Relaxed surfaces of CdHg3Te4K8 (Pm-3m)

Miller indices refer to the conventional cell with roughly a = 8.2 Å. A slab's termination, or an adsorbate's site, needn't be the most stable one. Unless it was free, the lattice is the bulk crystal's, which may come from another functional.

A (111) slab (3 Cd, 9 Hg, 24 K and 12 Te atoms), relaxed in r2SCAN+rVV10 with the first 20 atoms held:
48
Lattice="11.6058 0 0 5.8029 10.0509 0 0 0 29.7741" pbc="T T F"
Cd 5.803 3.35 12.518
Hg 11.606 3.35 12.518
Hg 8.704 8.376 12.518
Hg 14.507 8.376 12.518
K 0 0 13.691
K 8.714 5.031 13.706
K 14.498 5.031 13.706
K 11.606 10.04 13.706
Te 2.901 1.675 14.887
Te 8.704 1.675 14.887
Te 5.803 6.701 14.887
Te 11.606 6.701 14.887
K 5.803 3.35 16.083
K 11.606 3.361 16.068
K 8.714 8.37 16.068
K 14.498 8.37 16.068
Cd 0 0 17.256
Hg 5.803 0 17.256
Hg 2.901 5.025 17.256
Hg 8.704 5.025 17.256
Cd 11.58 6.716 7.749
Hg 8.691 1.683 7.875
K 11.643 3.316 8.949
K 5.77 3.369 8.937
K 14.555 8.361 8.949
K 8.652 8.406 8.963
Te 11.591 0.008 10.137
Te 8.726 5.024 10.1
Te 14.491 5.035 10.136
Te 11.617 10.033 10.1
K 2.895 1.667 11.322
K 5.806 6.71 11.322
K 8.712 1.671 11.365
K 11.605 6.701 11.364
K 2.916 1.681 18.406
K 5.805 6.685 18.406
K 11.604 6.701 18.449
K 8.69 1.683 18.455
Te 11.62 3.343 19.638
Te 14.521 8.368 19.638
Te 5.789 3.358 19.682
Te 8.693 8.382 19.669
K 11.574 0.018 20.845
K 8.742 5.01 20.809
K 14.469 5.047 20.824
K 11.638 10.026 20.809
Hg 2.92 1.67 21.892
Hg 5.816 6.687 21.892

A (211) slab (4 Cd, 12 Hg, 32 K and 16 Te atoms), relaxed in r2SCAN+rVV10 with the first 24 atoms held:
64
Lattice="11.6058 0 0 0 14.2141 0 0 0 28.9724" pbc="T T F"
Te 0 2.369 12.811
Te 5.803 2.369 12.811
K 0 5.911 12.811
K 5.803 5.926 12.8
Cd 0 9.476 12.811
Hg 5.803 9.476 12.811
K 0 13.041 12.811
K 5.803 13.026 12.822
Hg 2.901 0 14.486
Hg 8.704 0 14.486
K 2.892 3.55 14.481
K 8.714 3.55 14.481
Te 2.901 7.107 14.486
Te 8.704 7.107 14.486
K 2.911 10.665 14.492
K 8.695 10.665 14.492
K 0 1.188 16.15
K 5.803 1.173 16.161
Hg 0 4.738 16.161
Cd 5.803 4.738 16.161
K 0 8.288 16.173
K 5.803 8.303 16.161
Te 0 11.845 16.161
Te 5.803 11.845 16.161
K 2.921 5.98 7.726
K 2.573 13.348 7.79
Te 3.318 2.449 8.004
Hg 3.229 9.552 7.994
Cd 5.641 0.609 8.772
K 0.278 3.317 9.321
K 11.587 10.295 9.371
K 5.921 4.059 9.546
Te 0.03 6.847 9.541
Te 5.566 7.496 9.508
K 6.013 11.004 9.463
Hg 11.111 13.796 9.471
Hg 9.126 4.829 10.567
K 8.646 8.232 10.986
Te 2.838 11.895 10.982
Hg 2.881 4.808 11.123
K 2.937 1.215 11.23
K 8.563 1.153 11.168
Te 8.897 11.813 11.158
K 2.818 8.323 11.255
K 8.621 5.891 17.718
K 8.74 12.999 17.742
Te 3.094 2.401 17.814
Hg 8.684 9.406 17.849
K 2.76 13.061 17.805
Te 8.641 2.319 17.99
K 2.843 5.983 17.986
Hg 3.323 9.385 18.406
Te 5.833 7.367 19.431
K 0.118 10.155 19.426
Hg 5.308 0.418 19.501
K 0.21 3.21 19.51
Te 11.369 6.718 19.464
K 5.784 3.919 19.601
K 6.081 10.897 19.651
Cd 11.444 13.605 20.2
Hg 9.032 4.662 20.978
Te 9.121 11.766 20.968
K 8.376 0.866 21.182
K 8.724 8.234 21.246

A (111) slab (3 Cd, 9 Hg, 24 K and 12 Te atoms), relaxed in r2SCAN+rVV10 with the first 16 atoms held:
48
Lattice="11.6058 0 0 5.8029 10.0509 0 0 0 28.6015" pbc="T T F"
Cd 5.803 3.35 12.518
Hg 11.606 3.35 12.518
Hg 8.704 8.376 12.518
Hg 14.507 8.376 12.518
K 0 0 13.691
K 8.714 5.031 13.706
K 14.498 5.031 13.706
K 11.606 10.04 13.706
Te 2.901 1.675 14.887
Te 8.704 1.675 14.887
Te 5.803 6.701 14.887
Te 11.606 6.701 14.887
K 5.803 3.35 16.083
K 11.606 3.361 16.068
K 8.714 8.37 16.068
K 14.498 8.37 16.068
Cd 11.606 6.701 7.677
Hg 2.898 1.673 7.822
Hg 8.707 1.673 7.822
Hg 5.803 6.704 7.822
K 11.606 3.335 8.94
K 5.803 3.35 8.906
K 8.691 8.383 8.94
K 14.52 8.383 8.94
Te 0 0 10.116
Te 8.71 5.029 10.115
Te 14.502 5.029 10.115
Te 11.606 10.044 10.115
K 11.606 6.701 11.348
K 2.891 1.669 11.351
K 8.714 1.669 11.351
K 5.803 6.712 11.351
Cd 0 0 17.22
Hg 5.803 -0.001 17.231
Hg 2.901 5.026 17.231
Hg 8.705 5.026 17.231
K 2.911 1.681 18.45
K 8.695 1.681 18.45
K 5.803 6.69 18.45
K 11.606 6.701 18.446
Te 11.606 3.352 19.65
Te 8.706 8.375 19.65
Te 14.505 8.375 19.65
Te 5.803 3.35 19.657
K 0 0 20.768
K 8.707 5.027 20.751
K 14.504 5.027 20.751
K 11.606 10.047 20.751

A (221) slab (4 Cd, 12 Hg, 32 K and 16 Te atoms), relaxed in r2SCAN+rVV10 with the first 28 atoms held:
64
Lattice="11.6058 0 0 5.8029 17.4087 0 0 0 27.8698" pbc="T T F"
Cd 5.803 5.803 11.883
Hg 11.606 5.803 11.883
Te 8.704 14.507 11.883
Te 14.507 14.507 11.883
K 2.892 7.744 12.569
K 8.714 7.744 12.569
K 11.606 16.445 12.579
K 5.803 16.451 12.56
Hg 2.901 0.967 13.251
Hg 8.704 0.967 13.251
Te 5.803 9.671 13.251
Te 11.606 9.671 13.251
K 5.803 2.892 13.942
K 11.606 2.898 13.923
K 8.714 11.599 13.933
K 14.498 11.599 13.933
Te 2.901 4.836 14.619
Te 8.704 4.836 14.619
Cd 5.803 13.54 14.619
Hg 11.606 13.54 14.619
K 5.803 6.773 15.314
K 11.606 6.78 15.296
K 8.714 15.481 15.305
K 14.498 15.481 15.305
Te 0 0 15.987
Te 5.803 0 15.987
Hg 2.901 8.704 15.987
Hg 8.704 8.704 15.987
Hg 2.884 2.942 7.904
K 5.857 4.734 8.444
K 11.549 4.78 8.464
Cd 11.606 15.625 9.057
Te 2.91 6.591 9.265
Te 8.692 6.675 9.282
K 5.777 8.527 9.701
K 11.627 8.508 9.733
K 8.789 0.001 9.824
K 8.606 17.375 9.807
Te 5.794 1.806 10.457
Te 11.61 1.919 10.511
Hg 8.696 10.544 10.542
Hg 14.506 10.595 10.574
K 8.695 3.802 11.229
K 5.813 12.688 11.203
K 11.594 12.674 11.219
K 2.909 3.795 11.278
K 5.797 10.725 16.589
K 11.614 10.661 16.645
K 2.774 1.869 16.684
K 8.844 1.905 16.676
Hg 5.806 3.697 17.246
Te 8.722 12.59 17.359
Te 14.494 12.637 17.383
Cd 11.616 4.445 18.086
K 3.121 5.991 18.107
K 8.493 5.991 18.107
K 11.564 14.519 18.05
K 5.856 14.552 18.092
Te 11.612 7.677 18.614
Te 5.803 8.022 18.643
Hg 14.498 16.401 18.662
K 8.779 9.738 19.408
K 14.438 9.753 19.409
Hg 5.811 11.563 19.971

A (210) slab (3 Cd, 9 Hg, 24 K and 12 Te atoms), relaxed in r2SCAN+rVV10 with the first 20 atoms held:
48
Lattice="8.2065 0 0 0 18.3503 0 0 0 26.5824" pbc="T T F"
K 2.058 2.749 11.462
K 6.148 2.749 11.462
K 2.058 11.919 11.45
K 6.148 11.919 11.45
Te 0 5.505 12.371
Hg 4.103 5.505 12.371
Cd 0 14.68 12.371
Te 4.103 14.68 12.371
K 2.058 8.261 13.279
K 6.148 8.261 13.279
K 2.058 17.442 13.291
K 6.148 17.442 13.291
Hg 0 1.835 14.206
Te 4.103 1.835 14.206
Te 0 11.01 14.206
Hg 4.103 11.01 14.206
K 2.058 4.578 15.12
K 6.148 4.578 15.12
K 2.058 13.76 15.132
K 6.148 13.76 15.132
Cd 1.867 2.738 7.532
K 6.74 1.628 7.801
K 5.691 10.795 7.796
Hg 2.847 12.561 7.921
Hg 3.424 0.355 8.862
Te 4.304 3.876 8.875
Te 8.11 12.937 8.89
Hg 0.492 9.542 9.148
K 2.14 6.462 9.613
K 1.952 15.645 9.614
K 6.07 15.683 9.627
K 6.246 6.617 9.689
Te 8.193 0.005 10.525
Te 4.071 9.206 10.466
Te 4.202 7.271 16.145
Te 0.039 16.54 16.074
K 6.256 0.85 16.936
K 1.973 9.883 16.907
K 2.108 0.935 16.969
K 6.078 10.096 16.987
Cd 7.504 6.907 17.599
Hg 4.695 16.129 17.609
Te 8.199 3.677 17.711
Te 3.914 12.675 17.694
Hg 5.119 3.796 18.475
K 2.435 5.81 18.796
K 1.543 14.926 18.771
Hg 6.59 13.768 18.935

A (110) slab (2 Cd, 6 Hg, 16 K and 8 Te atoms), relaxed in r2SCAN+rVV10 with the first 16 atoms held:
32
Lattice="8.2065 0 0 0 11.6058 0 0 0 24.274" pbc="T T F"
Cd 0 0 10.691
Te 4.103 0 10.691
K 2.058 2.911 10.691
K 6.148 2.911 10.691
Hg 0 5.803 10.691
Te 4.103 5.803 10.691
K 2.058 8.695 10.691
K 6.148 8.695 10.691
K 2.058 0 13.602
K 6.148 0 13.602
Te 0 2.901 13.593
Hg 4.103 2.901 13.593
K 2.058 5.803 13.583
K 6.148 5.803 13.583
Te 0 8.704 13.593
Hg 4.103 8.704 13.593
K 1.941 0 7.755
K 6.265 0 7.755
K 1.929 5.803 7.777
K 6.277 5.803 7.777
Te 0 2.898 7.925
Hg 4.103 2.903 7.865
Te 0 8.708 7.925
Hg 4.103 8.703 7.865
Te 4.103 5.803 16.335
Hg 0 0 16.417
Te 4.103 0 16.366
K 2.18 2.886 16.514
K 6.026 2.886 16.514
K 2.18 8.719 16.514
K 6.026 8.719 16.514
Cd 0 5.803 16.553

A (110) slab (4 Cd, 12 Hg, 32 K and 16 Te atoms), relaxed in r2SCAN+rVV10 with the first 16 atoms held:
64
Lattice="11.6058 0 0 0 16.413 0 0 0 27.1658" pbc="T T F"
Cd 0 0 13.583
Hg 5.803 0 13.583
K 2.911 2.058 13.583
K 8.695 2.058 13.583
Te 0 4.103 13.583
Te 5.803 4.103 13.583
K 2.911 6.148 13.583
K 8.695 6.148 13.583
Cd 0 8.207 13.583
Hg 5.803 8.207 13.583
K 2.911 10.265 13.583
K 8.695 10.265 13.583
Te 0 12.31 13.583
Te 5.803 12.31 13.583
K 2.911 14.355 13.583
K 8.695 14.355 13.583
K 2.873 14.298 7.735
K 8.733 14.298 7.735
Cd 5.803 16.332 7.72
K 2.907 10.303 7.818
K 8.699 10.303 7.818
Hg 0 16.301 7.837
Te 0 12.316 7.933
Te 5.803 12.357 7.946
K 0 6.287 10.636
K 0 1.946 10.658
K 5.803 1.94 10.682
Hg 2.901 4.102 10.74
Hg 8.705 4.102 10.74
K 5.803 6.294 10.653
Te 2.904 8.202 10.689
Te 8.701 8.202 10.689
K 0 10.27 10.707
K 5.803 10.268 10.715
Hg 2.907 12.327 10.666
Hg 8.699 12.327 10.666
K 0 14.332 10.737
Te 2.901 16.409 10.66
Te 8.705 16.409 10.66
K 5.803 14.356 10.752
K 0 6.126 16.429
K 5.803 6.15 16.413
Hg 2.901 12.309 16.426
Hg 8.705 12.309 16.426
K 0 2.063 16.459
K 5.803 2.062 16.451
Hg 2.907 4.121 16.5
Hg 8.699 4.121 16.5
Te 2.901 8.203 16.506
Te 8.705 8.203 16.506
K 5.803 10.147 16.483
K 0 10.152 16.508
K 0 14.493 16.529
K 5.803 14.5 16.513
Te 2.904 16.408 16.476
Te 8.701 16.408 16.476
Te 0 4.109 19.233
Te 5.803 4.151 19.219
K 2.907 2.096 19.348
K 8.699 2.096 19.348
Hg 0 8.094 19.329
K 2.873 6.092 19.43
K 8.733 6.092 19.43
Cd 5.803 8.125 19.445
